Relaxed point defects in NdZnSbO (P4/nmm)

Each is one defect in a periodic cell, named by the atoms that it adds and removes. Nearby atoms may have rearranged, and its site needn't be the most stable one. Unless it was free, the lattice is the bulk crystal's, which may come from another functional.

Nd in place of one Zn atom (Nd17O16Sb16Zn15, charge +1), loosely relaxed in r2SCAN:
64
Lattice="-8.3412 -8.3412 0 8.3412 -8.3412 0 0 -8.3412 9.569" pbc="T T T"
O -1.025 -15.638 0.05
O 1.071 -13.564 0.011
O -1.039 -11.467 0.001
O -7.27 -9.369 0.009
O -3.161 -9.374 0.02
O -5.214 -7.296 0.004
O -3.162 -5.217 0.023
O -1.039 -3.125 0.001
O -1.059 -7.295 0.062
Nd 1.046 -15.638 1.11
Nd -3.149 -11.499 1.069
Nd 1.056 -11.437 1.072
Nd 5.193 -11.433 1.071
Nd -3.143 -7.296 1.112
Nd 1.052 -7.294 1.125
Nd 5.197 -7.297 1.12
Nd 1.056 -3.154 1.072
Sb -1.051 -17.752 2.998
Sb -1.054 -13.527 2.994
Sb 3.123 -13.27 3.026
Sb -5.213 -9.647 3.036
Sb -1.021 -9.407 2.987
Sb -1.026 -5.18 2.987
Sb -5.212 -13.529 3.089
Sb 3.134 -9.399 3.087
Zn -1.151 -15.641 4.642
Zn -0.933 -7.293 4.627
Nd 3.114 -15.644 4.737
Zn -1.036 -11.46 4.747
Zn 0.927 -17.854 4.8
Zn -3.106 -17.736 4.777
Zn -3.107 -13.547 4.765
Zn 0.925 -13.435 4.793
Zn 5.324 -13.438 4.769
Zn 7.296 -11.472 4.753
Zn -3.01 -9.498 4.777
Zn 1.034 -9.388 4.765
Zn 3.121 -7.292 4.769
Zn 1.026 -5.204 4.773
Zn -5.217 -11.592 5.033
Zn 3.134 -11.338 5.03
Sb -3.128 -15.637 6.494
Sb 5.416 -15.636 6.544
Sb 1.034 -7.301 6.49
Sb 0.966 -19.839 6.58
Sb 0.843 -15.643 6.565
Sb -3.045 -11.492 6.566
Sb 5.295 -11.452 6.573
Sb 0.972 -11.442 6.573
Nd -5.21 -17.712 8.433
Nd 3.129 -17.702 8.427
Nd -5.211 -13.563 8.433
Nd 3.126 -13.575 8.429
Nd -1.018 -21.905 8.48
Nd -1.065 -17.705 8.484
Nd -1.067 -13.569 8.483
Nd -1.018 -9.371 8.479
O 3.131 -19.793 9.489
O 1.051 -17.692 9.548
O 5.199 -17.691 9.545
O 1.049 -13.581 9.547
O 5.197 -13.585 9.545
O 3.13 -11.483 9.487
O 3.128 -15.639 9.565

Zn in place of one O atom (Nd16O15Sb16Zn17, charge +2), loosely relaxed in r2SCAN:
64
Lattice="-8.3412 -8.3412 0 8.3412 -8.3412 0 0 -8.3412 9.569" pbc="T T T"
O 5.202 -9.357 0.016
O 1.009 -9.342 0.038
O 3.127 -7.306 0.044
O 1.004 -5.245 0.019
O -1.066 -3.119 0.027
O 3.112 -11.377 0.064
O -3.162 -5.156 0.108
O -1.102 -7.282 0.173
Nd 1.039 -15.673 1.005
Nd -3.209 -11.43 1.024
Nd 0.997 -11.426 1.132
Nd 5.224 -7.271 1.128
Nd 1.022 -3.133 1.102
Nd 5.206 -11.403 1.185
Nd 1.067 -7.282 1.186
Nd -2.793 -7.079 1.796
Sb -5.165 -9.303 2.891
Sb -1.093 -13.548 3.019
Sb 3.091 -13.536 2.962
Sb -1.031 -17.63 3.064
Sb -5.218 -13.503 3.076
Sb -0.986 -9.355 3.118
Sb 3.119 -9.345 3.133
Sb -0.903 -5.061 3.18
Zn 1.132 -17.713 4.687
Zn 3.122 -15.633 4.743
Zn 1.036 -13.701 4.663
Zn 5.188 -13.567 4.694
Zn -1.156 -11.491 4.737
Zn -5.234 -11.364 4.714
Zn -3.166 -9.402 4.738
Zn -3.121 -17.751 4.809
Zn -5.234 -15.58 4.822
Zn -1.039 -15.588 4.817
Zn -3.15 -13.573 4.802
Zn 3.075 -11.516 4.78
Zn -1.009 -19.639 4.861
Zn -7.19 -13.563 4.937
Zn 1.06 -9.432 4.888
Zn -0.958 -7.246 4.894
Sb 0.909 -11.66 6.441
Sb 1.063 -19.749 6.527
Sb 1.049 -15.702 6.493
Sb 5.206 -15.664 6.463
Sb 5.206 -11.574 6.465
Sb -3.182 -11.462 6.499
Sb -3.149 -15.659 6.556
Sb 1.095 -7.327 6.635
Nd -5.437 -18.188 8.025
Nd 3.091 -13.663 8.423
Nd -5.198 -13.306 8.415
Nd -1.1 -9.407 8.43
Nd -1.055 -21.881 8.454
Nd -1.089 -17.663 8.511
Nd 3.106 -17.688 8.478
Nd -1.108 -13.579 8.55
Zn -4.261 -15.962 9.053
O -3.283 -17.746 9.381
O 7.298 -15.642 9.535
O 5.192 -13.559 9.541
O 3.058 -11.576 9.486
O 1.051 -9.422 9.464
O 1.07 -21.879 9.553
O -1.078 -19.773 9.563

Zn in place of one O atom (Nd16O15Sb16Zn17, charge -2), loosely relaxed in r2SCAN:
64
Lattice="-8.3412 -8.3412 0 8.3412 -8.3412 0 0 -8.3412 9.569" pbc="T T T"
O -3.177 -13.521 0.02
O -5.218 -11.453 0.013
O 3.135 -11.45 0.003
O 0.923 -13.574 0.106
O -1.061 -11.468 0.061
Zn -5.113 -7.199 0.85
Nd 1.12 -7.295 1.049
Nd 1.037 -11.486 1.106
Nd 5.254 -11.486 1.073
Nd -3.139 -11.416 1.137
Nd 5.165 -7.311 1.062
Nd 1.031 -3.098 1.113
Nd 0.568 -15.714 1.271
Nd -2.511 -7.26 1.363
Sb -5.183 -9.187 2.688
Sb 3.206 -13.579 2.791
Sb 3.178 -9.337 3.046
Sb -1.021 -17.81 3.114
Sb -1.146 -13.605 3.132
Sb -5.206 -13.533 3.124
Sb -0.855 -9.441 3.087
Sb -0.857 -5.167 3.119
Zn 3.125 -15.647 4.621
Zn 1.139 -13.607 4.599
Zn 5.224 -13.504 4.634
Zn 3.081 -11.528 4.622
Zn -3.178 -9.34 4.555
Zn 1.209 -17.883 4.705
Zn -3.109 -17.639 4.822
Zn -1.115 -11.512 4.843
Zn -5.451 -11.324 4.751
Zn -1.072 -19.805 4.941
Zn -1.13 -15.724 4.881
Zn -5.202 -15.646 4.853
Zn -3.164 -13.584 4.907
Zn 1.172 -9.372 4.86
Zn -0.969 -7.328 4.857
Zn -7.219 -13.571 4.952
Sb 1.099 -15.714 6.375
Sb 5.16 -15.604 6.404
Sb 1.074 -11.561 6.447
Sb -3.288 -11.369 6.429
Sb 5.046 -11.449 6.474
Sb 1.091 -7.351 6.642
Sb -3.203 -15.652 6.677
Sb 0.903 -19.931 6.752
Nd -0.996 -13.507 8.344
Nd -1.084 -9.429 8.337
Nd -1.006 -17.779 8.394
Nd 3.113 -17.754 8.382
Nd -5.235 -13.466 8.427
Nd 3.139 -13.507 8.422
Nd -1.072 -21.854 8.46
Nd -5.217 -17.695 8.53
O 7.142 -15.675 9.403
O -0.856 -15.626 9.373
O 1.068 -17.737 9.544
O 5.195 -17.748 9.526
O 3.149 -15.64 9.487
O -3.01 -13.452 9.456
O 1.075 -13.529 9.537
O -1.015 -11.464 9.507
O 0.905 -9.397 9.537
O -3.026 -17.724 9.553

Zn in place of one O atom (Nd16O15Sb16Zn17, charge -4), loosely relaxed in r2SCAN:
64
Lattice="-8.3412 -8.3412 0 8.3412 -8.3412 0 0 -8.3412 9.569" pbc="T T T"
O 3.127 -11.434 0.002
O 5.162 -9.394 0.002
O 5.163 -5.202 0.003
O 3.127 -3.162 0.004
O 0.923 -13.552 0.074
O -1.03 -11.482 0.052
O -1.03 -3.114 0.052
O 0.922 -1.044 0.073
Zn -5.044 -7.296 0.679
Nd 5.221 -11.495 1.107
Nd -3.121 -11.441 1.108
Nd 1.112 -7.298 1.074
Nd 5.168 -7.298 1.095
Nd 1.052 -11.495 1.154
Nd 1.052 -3.101 1.154
Nd 0.649 -15.64 1.306
Nd -2.494 -7.298 1.331
Sb 3.237 -13.735 2.585
Sb -5.103 -9.198 2.587
Sb -1.046 -17.748 3.135
Sb -5.174 -13.55 3.134
Sb -1.054 -13.526 3.133
Sb -0.857 -9.42 3.105
Sb 3.163 -9.381 3.129
Sb -0.861 -5.175 3.107
Zn 3.131 -15.638 4.528
Zn 5.152 -13.546 4.536
Zn -3.185 -9.383 4.537
Zn 1.246 -17.818 4.603
Zn 1.245 -13.459 4.595
Zn 2.889 -11.637 4.666
Zn -5.45 -11.297 4.672
Zn -1.087 -19.801 4.915
Zn -3.115 -17.659 4.898
Zn -5.224 -15.638 4.903
Zn -1.161 -15.634 4.884
Zn -7.202 -13.559 4.946
Zn -3.112 -13.616 4.915
Zn -1.089 -11.474 4.914
Zn 1.143 -9.37 4.942
Zn -0.984 -7.297 4.859
Sb 1.104 -15.639 6.325
Sb 5.145 -15.637 6.375
Sb 5.018 -11.541 6.409
Sb -3.319 -11.391 6.414
Sb 0.9 -19.898 6.706
Sb -3.198 -15.642 6.723
Sb 0.901 -11.374 6.701
Sb 1.031 -7.295 6.666
Nd -5.245 -17.793 8.445
Nd -0.984 -17.789 8.377
Nd 3.117 -17.748 8.391
Nd -5.245 -13.486 8.443
Nd -0.984 -13.489 8.377
Nd 3.118 -13.53 8.392
Nd -1.062 -21.859 8.454
Nd -1.062 -9.42 8.452
O -0.826 -15.639 9.345
O -3.018 -17.845 9.426
O -3.018 -13.432 9.426
O 3.151 -15.639 9.51
O 7.155 -15.64 9.475
O 1.078 -17.741 9.558
O 1.079 -13.538 9.558

Zn in place of one O atom (Nd16O15Sb16Zn17, charge -1, atomic moments summing to 0.6 μB), loosely relaxed in r2SCAN:
64
Lattice="-8.3412 -8.3412 0 8.3412 -8.3412 0 0 -8.3412 9.569" pbc="T T T"
O -1.058 -11.464 0.028
O -3.066 -9.414 0.007
O 3.12 -3.146 0.011
O 0.933 -13.557 0.056
Zn -5.038 -7.207 0.715
Nd -3.139 -11.459 1.135
Nd 1.04 -11.477 1.089
Nd 5.221 -11.475 1.08
Nd 1.125 -7.302 1.081
Nd 5.165 -7.303 1.074
Nd 1.028 -3.112 1.109
Nd 0.648 -15.671 1.21
Nd -2.521 -7.324 1.489
Sb -5.206 -9.232 2.728
Sb 3.192 -13.606 2.77
Sb -1.055 -17.767 3.115
Sb -5.21 -13.571 3.12
Sb -1.142 -13.596 3.127
Sb -0.836 -9.467 3.116
Sb 3.164 -9.335 3.09
Sb -0.867 -5.155 3.138
Zn -3.157 -9.334 4.541
Zn 3.141 -15.629 4.632
Zn 1.137 -13.603 4.568
Zn 5.206 -13.521 4.618
Zn 3.075 -11.546 4.624
Zn 1.178 -17.802 4.666
Zn -5.39 -11.337 4.665
Zn -1.087 -19.786 4.916
Zn -3.124 -17.649 4.857
Zn -1.146 -15.694 4.886
Zn -5.208 -15.642 4.896
Zn -3.181 -13.616 4.915
Zn -1.094 -11.523 4.866
Zn 1.164 -9.355 4.925
Zn -0.93 -7.322 4.861
Zn -7.208 -13.577 4.951
Sb 1.089 -15.673 6.378
Sb 5.199 -15.611 6.386
Sb -3.266 -11.367 6.405
Sb 1.055 -11.554 6.474
Sb 5.077 -11.484 6.469
Sb 0.956 -19.837 6.638
Sb -3.182 -15.653 6.709
Sb 1.073 -7.318 6.675
Nd -1.074 -21.852 8.426
Nd -1.035 -17.758 8.42
Nd 3.12 -17.725 8.379
Nd -1.037 -13.538 8.404
Nd 3.122 -13.531 8.413
Nd -5.226 -13.421 8.351
Nd -1.084 -9.423 8.365
Nd -5.209 -17.78 8.457
O 7.162 -15.659 9.437
O 1.062 -17.725 9.533
O 5.191 -17.734 9.529
O -0.898 -15.64 9.472
O 3.149 -15.637 9.501
O -3.077 -13.474 9.496
O -1.034 -11.471 9.524
O 3.125 -19.769 9.55
O 1.056 -13.546 9.551
O 5.176 -13.535 9.559
O 0.937 -9.389 9.55

Zn in place of one O atom (Nd16O15Sb16Zn17, charge -3, atomic moments summing to 0.6 μB), loosely relaxed in r2SCAN:
64
Lattice="-8.3412 -8.3412 0 8.3412 -8.3412 0 0 -8.3412 9.569" pbc="T T T"
O 5.154 -9.388 0.005
O 5.154 -5.205 0.005
O 0.934 -13.557 0.071
O -1.033 -11.48 0.055
O -1.033 -3.114 0.054
O 0.934 -1.036 0.07
Zn -5.037 -7.297 0.65
Nd 1.055 -11.491 1.144
Nd 5.211 -11.49 1.098
Nd -3.13 -11.444 1.099
Nd 1.129 -7.297 1.078
Nd 5.145 -7.296 1.108
Nd 1.054 -3.102 1.144
Nd 0.681 -15.638 1.258
Nd -2.507 -7.298 1.337
Sb 3.244 -13.715 2.606
Sb -5.103 -9.217 2.612
Sb -5.186 -13.54 3.129
Sb -0.865 -9.421 3.099
Sb 3.161 -9.385 3.126
Sb -0.867 -5.174 3.095
Sb -1.055 -17.735 3.155
Sb -1.059 -13.545 3.152
Zn 3.147 -15.631 4.534
Zn 1.251 -17.8 4.608
Zn 5.165 -13.563 4.551
Zn 1.254 -13.474 4.591
Zn -3.184 -9.375 4.553
Zn 2.899 -11.638 4.702
Zn -5.454 -11.297 4.71
Zn -1.095 -19.809 4.907
Zn -3.133 -17.665 4.902
Zn -5.226 -15.633 4.894
Zn -1.137 -15.641 4.921
Zn -7.215 -13.574 4.937
Zn -3.133 -13.613 4.899
Zn -1.096 -11.472 4.905
Zn 1.144 -9.363 4.938
Zn -0.973 -7.302 4.858
Sb 1.13 -15.635 6.334
Sb 5.168 -15.64 6.386
Sb 5.042 -11.552 6.413
Sb -3.303 -11.387 6.412
Sb 0.884 -19.905 6.686
Sb -3.193 -15.639 6.699
Sb 0.891 -11.372 6.681
Sb 1.039 -7.299 6.669
Nd -5.232 -17.819 8.403
Nd -0.986 -17.785 8.394
Nd 3.116 -17.742 8.38
Nd -5.232 -13.458 8.402
Nd -0.986 -13.491 8.394
Nd 3.116 -13.534 8.381
Nd -1.071 -21.863 8.467
Nd -1.07 -9.415 8.465
O -3.039 -17.831 9.426
O -0.834 -15.638 9.37
O -3.039 -13.446 9.425
O 3.147 -15.638 9.502
O 7.15 -15.639 9.513
O 3.123 -19.777 9.554
O 1.08 -17.737 9.556
O 1.081 -13.539 9.558
O 3.122 -11.499 9.556

Zn in place of one Sb atom (Nd16O16Sb15Zn17, charge -1), relaxed in r2SCAN:
64
Lattice="-8.3412 -8.3412 0 8.3412 -8.3412 0 0 -8.3412 9.569" pbc="T T T"
O 1.041 -9.399 0.058
O -1.064 -7.299 0.054
O 3.16 -7.299 0.076
O 1.04 -5.197 0.057
Nd 1.037 -15.639 1.102
Nd -3.132 -11.462 1.073
Nd 1.043 -11.484 1.13
Nd 5.21 -11.477 1.072
Nd -3.174 -7.299 1.113
Nd 1.043 -7.298 1.115
Nd 5.255 -7.298 1.121
Nd 1.041 -3.111 1.129
Sb -1.064 -17.663 3.05
Sb 3.167 -13.597 3.032
Sb -5.183 -13.524 3.032
Sb -5.182 -9.351 3.033
Sb -1.078 -9.392 3.048
Sb 3.161 -9.406 3.043
Sb -1.055 -13.608 3.051
Sb -1.072 -5.198 3.056
Zn -1.063 -19.756 4.749
Zn 1.044 -17.382 4.713
Zn 1.057 -13.9 4.72
Zn 1.043 -9.447 4.677
Zn 3.143 -7.291 4.725
Zn 1.056 -5.144 4.687
Zn -3.1 -17.696 4.799
Zn -3.101 -13.58 4.787
Zn 5.188 -13.579 4.812
Zn -1.065 -11.514 4.751
Zn 3.15 -11.522 4.75
Zn -5.189 -11.419 4.755
Zn -3.157 -9.362 4.798
Zn -1.084 -7.297 4.775
Zn 2.962 -15.653 5.097
Zn -0.872 -15.633 5.186
Sb 1.047 -19.618 6.419
Sb 1.046 -11.655 6.419
Sb 1.044 -7.302 6.422
Sb -3.21 -15.64 6.53
Sb 5.249 -15.646 6.545
Sb -3.127 -11.469 6.514
Sb 5.215 -11.467 6.514
Zn 1.067 -15.65 6.739
Nd -1.045 -21.884 8.435
Nd -5.212 -17.733 8.427
Nd -5.212 -13.544 8.429
Nd -1.045 -9.396 8.433
Nd -1.012 -17.672 8.455
Nd 3.108 -17.67 8.457
Nd -1.013 -13.608 8.454
Nd 3.107 -13.611 8.455
O 1.037 -21.892 9.546
O -1.026 -19.802 9.544
O 3.118 -19.806 9.546
O -3.146 -17.719 9.528
O 5.224 -17.726 9.547
O -5.233 -15.639 9.538
O 7.317 -15.64 9.527
O -3.146 -13.562 9.531
O 5.223 -13.554 9.547
O -1.026 -11.478 9.542
O 3.117 -11.473 9.543
O 1.037 -9.386 9.543

Zn in place of one Sb atom (Nd16O16Sb15Zn17, charge -3), loosely relaxed in r2SCAN:
64
Lattice="-8.3412 -8.3412 0 8.3412 -8.3412 0 0 -8.3412 9.569" pbc="T T T"
O 1.038 -9.418 0.023
O -1.082 -7.299 0.018
O 3.171 -7.299 0.036
O 1.039 -5.18 0.02
Nd 1.04 -7.298 1.036
Nd -3.137 -11.47 1.065
Nd 1.039 -11.493 1.107
Nd 5.207 -11.472 1.064
Nd -3.16 -7.299 1.119
Nd 5.239 -7.299 1.126
Nd 1.038 -3.105 1.106
Nd 1.039 -15.641 1.16
Sb -5.201 -13.542 3.016
Sb 3.107 -13.543 3.04
Sb -5.237 -9.397 3.038
Sb -1.04 -9.385 3.009
Sb 3.129 -9.397 3.012
Sb -1.036 -5.219 3.017
Sb -1.004 -17.708 3.062
Sb -1.005 -13.563 3.055
Zn -1.009 -19.788 4.748
Zn -3.086 -17.695 4.707
Zn -3.077 -13.59 4.715
Zn 5.18 -13.583 4.71
Zn -1.006 -11.492 4.749
Zn -3.164 -9.361 4.705
Zn 1.046 -9.382 4.719
Zn -1.051 -7.306 4.746
Zn 3.118 -7.3 4.715
Zn 1.056 -5.202 4.725
Zn 3.08 -11.5 4.767
Zn -5.244 -11.44 4.773
Zn 1.056 -17.464 5.092
Zn 1.043 -13.798 5.097
Zn -0.785 -15.632 5.215
Zn 2.865 -15.623 5.158
Sb 1.039 -19.862 6.512
Sb -3.209 -15.645 6.486
Sb 5.258 -15.645 6.479
Sb -3.119 -11.473 6.468
Sb 5.212 -11.472 6.462
Sb 1.035 -11.401 6.515
Sb 1.041 -7.297 6.463
Zn 1.062 -15.635 6.825
Nd -1.039 -21.898 8.433
Nd -5.212 -17.722 8.428
Nd -0.995 -17.677 8.385
Nd 3.085 -17.674 8.387
Nd -5.213 -13.559 8.428
Nd -0.993 -13.604 8.384
Nd 3.087 -13.607 8.386
Nd -1.041 -9.381 8.433
O -1.035 -19.805 9.523
O 3.124 -19.807 9.512
O -3.13 -17.712 9.527
O 5.208 -17.711 9.529
O -3.129 -13.569 9.523
O 5.208 -13.57 9.529
O -1.034 -11.476 9.518
O 3.123 -11.474 9.51
O -1.029 -23.981 9.557
O 1.039 -21.914 9.558
O -5.227 -15.64 9.562
O 1.039 -9.367 9.555

Zn in place of one Sb atom (Nd16O16Sb15Zn17, charge -2, atomic moments summing to 0.5 μB), loosely relaxed in r2SCAN:
64
Lattice="-8.3412 -8.3412 0 8.3412 -8.3412 0 0 -8.3412 9.569" pbc="T T T"
O 1.04 -9.411 0.027
O -1.08 -7.298 0.033
O 1.039 -5.184 0.027
O 3.172 -7.298 0.052
Nd 1.037 -15.639 1.141
Nd -3.134 -11.465 1.067
Nd 1.041 -11.488 1.115
Nd 5.208 -11.473 1.067
Nd -3.17 -7.299 1.122
Nd 1.043 -7.297 1.056
Nd 5.249 -7.298 1.128
Nd 1.041 -3.107 1.115
Sb -5.197 -13.538 3.015
Sb -1.054 -9.384 3.023
Sb 3.15 -9.4 3.009
Sb -1.061 -5.215 3.019
Sb -1.023 -17.694 3.069
Sb -1.027 -13.577 3.07
Sb 3.127 -13.561 3.051
Sb -5.214 -9.378 3.055
Zn -3.098 -17.699 4.744
Zn 5.188 -13.579 4.747
Zn 7.302 -11.444 4.749
Zn 1.06 -9.407 4.688
Zn 3.126 -7.297 4.711
Zn 1.04 -5.189 4.692
Zn -3.092 -13.584 4.752
Zn -1.035 -11.49 4.758
Zn 3.123 -11.5 4.762
Zn -5.228 -11.445 4.77
Zn -3.157 -9.364 4.76
Zn -1.059 -7.302 4.753
Zn 1.055 -17.432 4.926
Zn 1.043 -13.84 4.925
Zn 2.915 -15.632 5.131
Zn -0.829 -15.649 5.211
Sb 1.041 -7.299 6.45
Sb 1.033 -19.78 6.471
Sb -3.214 -15.643 6.504
Sb 5.265 -15.637 6.504
Sb -3.126 -11.475 6.498
Sb 1.042 -11.493 6.471
Sb 5.218 -11.471 6.493
Zn 1.067 -15.635 6.783
Nd -1.043 -21.892 8.433
Nd -5.211 -17.725 8.433
Nd -1.007 -17.671 8.414
Nd 3.101 -17.667 8.413
Nd -5.212 -13.554 8.431
Nd -1.007 -13.608 8.413
Nd 3.1 -13.612 8.414
Nd -1.043 -9.387 8.433
O -1.031 -19.803 9.528
O 3.123 -19.804 9.523
O -3.136 -17.713 9.533
O 5.216 -17.717 9.54
O 7.316 -15.639 9.546
O -3.138 -13.566 9.533
O 5.216 -13.562 9.54
O -1.031 -11.476 9.527
O 3.122 -11.475 9.523
O 1.037 -21.906 9.551
O -5.233 -15.639 9.557
O 1.037 -9.372 9.55

Zn in place of one Nd atom (Nd15O16Sb16Zn17, charge -1), relaxed in r2SCAN:
64
Lattice="-8.3412 -8.3412 0 8.3412 -8.3412 0 0 -8.3412 9.569" pbc="T T T"
O -3.124 -13.551 0.02
O -5.209 -11.463 0.025
O -1.036 -11.47 0.014
O 3.132 -11.47 0.023
O -3.13 -9.38 0.019
O 5.217 -9.382 0.018
O -3.131 -5.212 0.022
O -1.036 -3.121 0.017
O 1.042 -9.388 0.056
O -1.045 -7.297 0.054
O 3.138 -7.298 0.055
O 1.042 -5.203 0.057
Zn 1.044 -15.639 0.175
Nd -3.127 -11.468 1.143
Nd 1.04 -11.536 1.126
Nd 5.212 -11.465 1.143
Nd -3.197 -7.297 1.128
Nd 5.28 -7.297 1.127
Nd 1.04 -3.058 1.13
Nd 1.04 -7.296 1.167
Sb -1.036 -17.722 3.061
Sb -1.032 -13.564 3.061
Sb 3.131 -13.556 3.055
Sb -5.187 -13.541 3.077
Sb -5.207 -9.378 3.055
Sb -1.046 -9.397 3.083
Sb 3.148 -9.39 3.075
Sb -1.053 -5.201 3.08
Zn 1.054 -17.702 4.742
Zn -1.096 -19.781 4.825
Zn -3.098 -17.757 4.796
Zn -5.184 -15.637 4.805
Zn -1.021 -15.646 4.778
Zn 3.096 -15.635 4.77
Zn 1.053 -13.572 4.754
Zn -7.286 -13.516 4.766
Zn -3.089 -13.517 4.796
Zn 5.19 -13.515 4.797
Zn -1.077 -11.501 4.824
Zn 3.168 -11.496 4.809
Zn -5.177 -11.439 4.813
Zn -3.149 -9.421 4.798
Zn 1.059 -9.411 4.775
Zn -1.08 -7.298 4.806
Sb 1.04 -19.781 6.512
Sb -3.105 -15.638 6.522
Sb 1.039 -15.64 6.545
Sb 5.179 -15.638 6.519
Sb 1.047 -11.487 6.518
Sb 1.04 -7.294 6.494
Sb -3.131 -11.471 6.595
Sb 5.203 -11.465 6.601
Nd -1.055 -21.878 8.436
Nd -5.193 -17.739 8.439
Nd -5.192 -13.535 8.438
Nd -1.055 -9.398 8.434
Nd -1.029 -17.715 8.491
Nd 3.124 -17.716 8.49
Nd -1.029 -13.56 8.495
Nd 3.123 -13.559 8.495
O 1.043 -21.916 9.506
O -5.234 -15.637 9.509
O 7.322 -15.639 9.505
O 1.042 -9.363 9.506

One Zn vacancy (Nd32O32Sb32Zn31, charge -2), relaxed in r2SCAN:
127
Lattice="8.3412 8.3412 -9.569 8.3412 -8.3412 -9.569 -8.3412 8.3412 -9.569" pbc="T T T"
Sb 7.312 7.323 -25.644
Zn 7.335 5.254 -23.935
Zn 5.232 7.308 -23.92
Sb 5.222 5.224 -22.185
Sb 9.4 5.248 -22.207
Sb 5.192 9.385 -22.189
Nd 7.298 3.132 -20.251
Nd 11.469 3.135 -20.265
Nd 3.128 7.306 -20.259
Nd 7.303 7.319 -20.254
Nd 3.128 11.462 -20.259
Nd 3.128 3.129 -20.25
O 3.128 1.042 -19.154
O 3.128 5.223 -19.154
O 3.128 13.544 -19.154
O 7.303 1.042 -19.135
O 11.47 1.042 -19.137
O 15.636 1.042 -19.136
O 1.041 3.13 -19.144
O 5.215 3.13 -19.144
O 9.386 3.129 -19.139
O 7.298 5.212 -19.13
O 1.05 7.302 -19.129
O 5.206 7.302 -19.129
O 3.128 9.384 -19.13
O 7.285 9.383 -19.097
O 1.05 11.467 -19.129
O 5.206 11.467 -19.129
O 1.041 15.639 -19.144
Nd 1.059 1.043 -17.997
Nd 5.198 1.042 -17.997
Nd 9.379 1.043 -18.012
Nd 13.56 1.042 -18.013
Nd 1.063 5.203 -18.004
Nd 5.193 5.202 -18.004
Nd 9.384 5.214 -18.02
Nd 1.054 9.384 -17.998
Nd 5.203 9.384 -17.998
Nd 1.063 13.565 -18.004
Sb 3.129 -0.977 -16.135
Sb 7.288 -1.017 -16.074
Sb 11.471 -1.048 -16.086
Sb -1.03 3.101 -16.075
Sb 3.128 3.062 -16.135
Sb 7.288 3.1 -16.074
Sb 11.471 3.132 -16.086
Sb -1.034 7.285 -16.077
Sb 3.129 7.316 -16.077
Sb 7.292 7.284 -16.077
Sb -1.034 11.481 -16.076
Sb 3.129 11.451 -16.076
Zn 3.127 -3.06 -14.44
Zn 7.26 -3.087 -14.366
Zn 9.368 -1.032 -14.351
Zn 11.469 1.042 -14.368
Zn -3.109 3.12 -14.35
Zn 9.368 3.118 -14.35
Zn 3.127 5.145 -14.44
Zn -1.006 5.171 -14.366
Zn 7.259 5.17 -14.366
Zn -1.032 9.383 -14.375
Zn 3.126 9.383 -14.353
Zn 7.285 9.383 -14.375
Zn 11.468 -3.119 -14.348
Zn 1.178 -0.893 -14.344
Zn 5.08 -0.893 -14.344
Zn -0.995 1.042 -14.299
Zn 7.25 1.042 -14.298
Zn 1.177 2.98 -14.344
Zn 5.08 2.979 -14.344
Zn 11.468 5.202 -14.348
Zn -3.113 7.287 -14.335
Zn 1.058 7.279 -14.315
Zn 5.2 7.279 -14.316
Zn 9.371 7.287 -14.336
Zn -3.113 11.482 -14.335
Zn 1.058 11.491 -14.315
Sb 5.196 -3.094 -12.638
Sb 9.373 -3.117 -12.617
Sb 1.054 1.044 -12.553
Sb 5.202 1.043 -12.553
Sb 9.405 1.043 -12.619
Sb -3.12 5.206 -12.616
Sb 1.058 5.181 -12.638
Sb 5.195 5.18 -12.637
Sb 9.372 5.205 -12.617
Sb -3.124 9.385 -12.623
Sb 1.038 9.385 -12.611
Sb 5.215 9.384 -12.611
Nd 7.299 -5.209 -10.682
Nd 3.128 -1.024 -10.71
Nd 7.294 -1.022 -10.685
Nd -1.038 3.107 -10.685
Nd 3.128 3.11 -10.71
Nd 7.294 3.107 -10.685
Nd -5.214 7.298 -10.681
Nd -1.043 7.295 -10.682
Nd 3.128 7.292 -10.695
Nd 7.298 7.294 -10.683
O 5.211 -5.212 -9.571
O 3.128 -3.128 -9.57
O 7.3 -3.129 -9.561
O 1.043 -1.042 -9.558
O 5.214 -1.042 -9.558
O 1.043 3.128 -9.558
O 5.214 3.128 -9.558
O -1.043 5.213 -9.561
O 3.128 5.213 -9.571
O 7.299 5.213 -9.561
O -3.126 7.298 -9.575
O 1.045 7.299 -9.571
O 5.211 7.299 -9.571
O 3.128 1.042 -9.549
O 7.313 1.042 -9.528
Nd 5.215 -3.128 -8.451
Nd 1.042 5.213 -8.451
Nd 5.215 5.213 -8.451
Nd 1.044 1.043 -8.448
Nd 5.213 1.043 -8.448
Nd -3.148 5.224 -8.435
Sb 3.129 -1.052 -6.506
Sb -1.049 3.14 -6.508
Sb 3.129 3.135 -6.506
Zn 3.127 1.042 -4.794
Zn 1.03 3.141 -4.766
Zn -3.141 3.149 -4.747
Sb 1.037 1.044 -3.054
